Computed properties of Ca2Co3O5 (Cmmm)

Ca2Co3O5 was modelled from Ca2Cu3O5 (Cmmm; itself a constructed crystal) by replacing Cu by Co.

r2SCAN: meta-GGA DFT (VASP), gave the structure
PBEsol: plane-wave DFT (VASP), relaxed for itself
MACE-MPA-0: machine-learned potential, relaxed for itself

Computing times, on virtual CPUs of a shared Intel Xeon server
Method | k-points | One run
r2SCAN (VASP) | 11×9×9 | 11 min on 16 CPUs
PBEsol (VASP) | 11×9×9 | 2.8 min on 12 CPUs
MACE-MPA-0 | n/a | 1.2 s on 1 CPU
One run is the wall time to compute the 10-atom cell from scratch, at fixed geometry with those k-points, plus any analysis of its bands, orbitals and charges, which differs between methods.

A machine-learned potential finds that this structure, once disturbed, distorts and gains at least 20 meV per atom. r2SCAN tends to overstate a metal's moments. r2SCAN often misses the gap of magnetic compounds like this one. The density of states is a broadened average over interpolated bands, and can be 20% or more from the value at the Fermi level itself. The spins were started parallel, and another order may lie lower.

Orthorhombic, Cmmm (No. 65), with a = 3.809 Å, b = 19.173 Å, c = 3.217 Å
O 2d (0, 0, 1/2), 4j (0, 0.2016, 1/2), 4j (0, 0.3975, 1/2)
Ca 4i (0, 0.1007, 0)
Co 2c (0, 1/2, 1/2), 4j (0, 0.3012, 1/2)

At 0 K, MACE-MPA-0 finds it unstable, with imaginary vibration at the zone centre (down to 53i cm⁻¹).

Formation energy (eV/atom): r2SCAN gives −1.881, PBEsol gives −1.696
Spin moment per atom (μB): r2SCAN gives 0.63, PBEsol gives 0.49
Volume per atom (Å³): r2SCAN gives 11.75, PBEsol gives 11.17, MACE-MPA-0 gives 12.42
Density of states within 0.4 eV of E_F (states/eV per atom): r2SCAN gives 0.38, PBEsol gives 0.78

It has no band gap in r2SCAN, and the states at the Fermi level are mainly Co d. PBEsol+DMFT in the program w2dynamics has no result, as its Monte Carlo chains stayed in different states.